Relaxed structures: Pm-3m FeCo(110) on Pnma SrRuO3(100)

4 cells of FeCo(110) on 1 of SrRuO3(100), with [001] along [001]; the film is strained by −1.6% and −1.9% in the plane and +1.9% along its normal. The learned potential PET-MAD placed the film on the substrate, for up to three pairs of terminations. DFT then relaxed up to 6 Å on each side of the interface, with the rest of the substrate held and the rest of the film rigid, and the same atoms of each slab alone.

The strained slab of Pm-3m FeCo(110) alone (24 Co and 24 Fe atoms), relaxed in r2SCAN+rVV10:
48
Lattice="5.5681 0 0 0 7.8481 0 0 0 24" pbc="T T F"
Fe 0.231 3.604 6.947
Fe 3.015 3.604 6.947
Fe 0.231 7.528 6.947
Fe 3.015 7.528 6.947
Co 1.623 1.642 7.067
Co 4.407 1.642 7.067
Co 1.623 5.566 7.067
Co 4.407 5.566 7.067
Fe 0.231 1.642 8.973
Fe 3.015 1.642 8.973
Co 1.623 3.604 8.993
Co 4.407 3.604 8.993
Fe 0.231 5.566 8.973
Fe 3.015 5.566 8.973
Co 1.623 7.528 8.993
Co 4.407 7.528 8.993
Co 1.623 1.641 11.009
Co 4.407 1.641 11.009
Fe 0.231 3.604 11.006
Fe 3.015 3.604 11.006
Co 1.623 5.566 11.009
Co 4.407 5.566 11.009
Fe 0.231 7.528 11.006
Fe 3.015 7.528 11.006
Fe 0.231 1.641 13.019
Fe 3.015 1.641 13.019
Co 1.623 3.603 13.019
Co 4.407 3.603 13.019
Fe 0.231 5.566 13.019
Fe 3.015 5.566 13.019
Co 1.623 7.528 13.019
Co 4.407 7.528 13.019
Co 1.623 1.641 15.056
Co 4.407 1.641 15.056
Fe 0.231 3.603 15.056
Fe 3.015 3.603 15.056
Co 1.623 5.566 15.056
Co 4.407 5.566 15.056
Fe 0.231 7.528 15.056
Fe 3.015 7.528 15.056
Fe 0.231 1.641 17.093
Fe 3.015 1.641 17.093
Co 1.623 3.603 17.093
Co 4.407 3.603 17.093
Fe 0.231 5.566 17.093
Fe 3.015 5.566 17.093
Co 1.623 7.528 17.093
Co 4.407 7.528 17.093

The interface (24 Co, 24 Fe, 30 O, 10 Ru and 10 Sr atoms), relaxed in r2SCAN+rVV10:
98
Lattice="5.5681 0 0 0 7.8481 0 0 0 40.32" pbc="T T F"
O 4.014 0.225 7.433
O 1.23 4.149 7.757
Sr 5.55 1.962 8.854
Ru 2.784 0 8.978
O 2.476 1.962 8.998
Ru 2.784 3.924 8.978
O 3.092 5.886 8.958
Sr 0.018 5.886 9.101
O 4.338 0.225 10.199
O 4.338 3.699 10.199
O 1.554 4.149 10.523
O 1.554 7.623 10.523
Sr 2.802 1.962 11.62
Ru 0 0 11.744
Ru 0 3.924 11.744
O 5.261 5.886 11.723
O 0.307 1.962 11.764
Sr 2.766 5.886 11.867
O 4.014 0.225 12.965
O 4.014 3.699 12.965
O 1.23 4.149 13.288
O 1.23 7.623 13.288
Sr 5.55 1.962 14.386
Ru 2.784 0 14.509
O 2.476 1.962 14.53
Ru 2.784 3.924 14.509
O 3.092 5.886 14.489
Sr 0.018 5.886 14.633
O 4.364 3.72 15.714
O 4.288 0.223 15.768
O 1.532 7.598 16.016
O 1.586 4.151 16.071
Sr 2.815 1.943 17.223
O 0.305 1.977 17.232
Ru 0.028 0.018 17.259
Ru 5.563 3.925 17.263
O 5.286 5.899 17.278
Sr 2.77 5.884 17.428
O 4.053 3.718 18.489
O 4.17 0.243 18.656
O 1.315 7.703 18.708
O 1.183 4.121 18.888
Sr 5.551 2.026 19.798
Sr 5.539 5.97 19.878
O 3.052 5.889 20.001
O 2.489 1.971 20.101
Ru 2.871 0.02 20.175
Ru 2.695 3.932 20.206
O 4.359 3.723 21.418
O 1.349 7.577 21.489
Fe 2.905 0.261 22.7
Fe 2.868 4.207 22.715
Fe 0.049 0.28 22.788
Co 4.279 2.203 22.846
Co 1.527 2.28 22.848
Fe 0.122 4.199 22.762
Co 1.472 6.116 22.875
Co 4.244 6.196 22.93
Co 1.486 0.275 24.818
Co 4.263 0.278 24.825
Fe 0.1 2.232 24.783
Fe 2.884 2.233 24.795
Co 1.49 4.196 24.815
Co 4.275 4.195 24.819
Fe 0.096 6.156 24.815
Fe 2.867 6.156 24.822
Fe 0.094 0.274 26.827
Fe 2.879 0.275 26.83
Co 1.486 2.236 26.829
Co 4.274 2.237 26.831
Fe 0.096 4.194 26.827
Fe 2.879 4.194 26.827
Co 1.485 6.161 26.841
Co 4.27 6.16 26.839
Co 1.487 0.27 28.846
Co 4.271 0.27 28.846
Fe 0.095 2.232 28.846
Fe 2.879 2.232 28.846
Co 1.487 4.194 28.846
Co 4.271 4.194 28.846
Fe 0.095 6.156 28.846
Fe 2.879 6.156 28.846
Fe 0.095 0.27 30.884
Fe 2.879 0.27 30.884
Co 1.487 2.232 30.884
Co 4.271 2.232 30.884
Fe 0.095 4.194 30.884
Fe 2.879 4.194 30.884
Co 1.487 6.156 30.884
Co 4.271 6.156 30.884
Co 1.487 0.27 32.921
Co 4.271 0.27 32.921
Fe 0.095 2.232 32.921
Fe 2.879 2.232 32.921
Co 1.487 4.194 32.921
Co 4.271 4.194 32.921
Fe 0.095 6.156 32.921
Fe 2.879 6.156 32.921

The interface (24 Co, 24 Fe, 30 O, 10 Ru and 10 Sr atoms), relaxed in r2SCAN+rVV10:
98
Lattice="5.5681 0 0 0 7.8481 0 0 0 40.32" pbc="T T F"
Sr 0.018 5.886 7.177
O 4.338 0.225 8.275
O 4.338 3.699 8.275
O 1.554 4.149 8.598
O 1.554 7.623 8.598
Sr 2.802 1.962 9.696
Ru 0 0 9.82
O 0.307 1.962 9.84
Ru 0 3.924 9.82
O 5.261 5.886 9.799
Sr 2.766 5.886 9.943
O 4.014 0.225 11.041
O 4.014 3.699 11.041
O 1.23 4.149 11.364
O 1.23 7.623 11.364
Sr 5.55 1.962 12.462
Ru 2.784 0 12.585
O 2.476 1.962 12.606
Ru 2.784 3.924 12.585
O 3.092 5.886 12.565
Sr 0.018 5.886 12.709
O 4.338 0.225 13.806
O 4.338 3.699 13.806
O 1.554 4.149 14.13
O 1.554 7.623 14.13
Sr 2.802 1.962 15.227
O 5.261 5.886 15.331
Ru 0 0 15.351
O 0.307 1.962 15.371
Ru 0 3.924 15.351
Sr 2.766 5.886 15.475
O 4.032 0.179 16.551
O 4.033 3.747 16.551
O 1.219 4.169 16.85
O 1.218 7.604 16.85
O 2.549 1.963 17.964
Sr 0 1.961 18.059
Ru 2.776 3.953 18.136
O 3.045 5.887 18.051
Ru 2.776 7.821 18.137
Sr 0.026 5.886 18.394
O 4.252 0.216 19.355
O 4.255 3.712 19.354
O 1.462 3.935 19.512
O 1.458 7.84 19.512
Sr 2.742 1.965 20.482
O 5.423 5.887 20.939
O 0.077 1.963 20.973
Ru 5.505 3.949 21.152
Ru 5.512 7.826 21.152
Fe 5.531 5.888 22.941
Fe 5.557 1.963 22.967
Fe 2.755 5.888 23.106
Co 1.378 0.006 23.212
Co 4.134 0.017 23.207
Co 1.376 3.921 23.212
Co 4.134 3.911 23.206
Fe 2.759 1.963 23.367
Fe 5.54 3.934 25.148
Co 1.362 5.887 25.142
Co 4.148 5.888 25.141
Fe 5.541 7.842 25.148
Co 1.339 1.964 25.21
Co 4.176 1.963 25.212
Fe 2.757 3.935 25.194
Fe 2.756 7.84 25.194
Co 1.361 0.001 27.194
Co 4.151 0 27.194
Fe 2.756 1.965 27.201
Fe 5.541 1.966 27.207
Co 1.362 3.931 27.194
Co 4.15 3.931 27.194
Fe 2.756 5.89 27.179
Fe 5.54 5.889 27.172
Fe 2.756 0.002 29.206
Fe 5.54 0.002 29.206
Co 1.364 1.964 29.206
Co 4.148 1.964 29.206
Fe 2.756 3.926 29.206
Fe 5.54 3.926 29.206
Co 1.364 5.888 29.206
Co 4.148 5.888 29.206
Co 1.364 0.002 31.243
Co 4.148 0.002 31.243
Fe 2.756 1.964 31.243
Fe 5.54 1.964 31.243
Co 1.364 3.926 31.243
Co 4.148 3.926 31.243
Fe 2.756 5.888 31.243
Fe 5.54 5.888 31.243
Fe 2.756 0.002 33.28
Fe 5.54 0.002 33.28
Co 1.364 1.964 33.28
Co 4.148 1.964 33.28
Fe 2.756 3.926 33.28
Fe 5.54 3.926 33.28
Co 1.364 5.888 33.28
Co 4.148 5.888 33.28
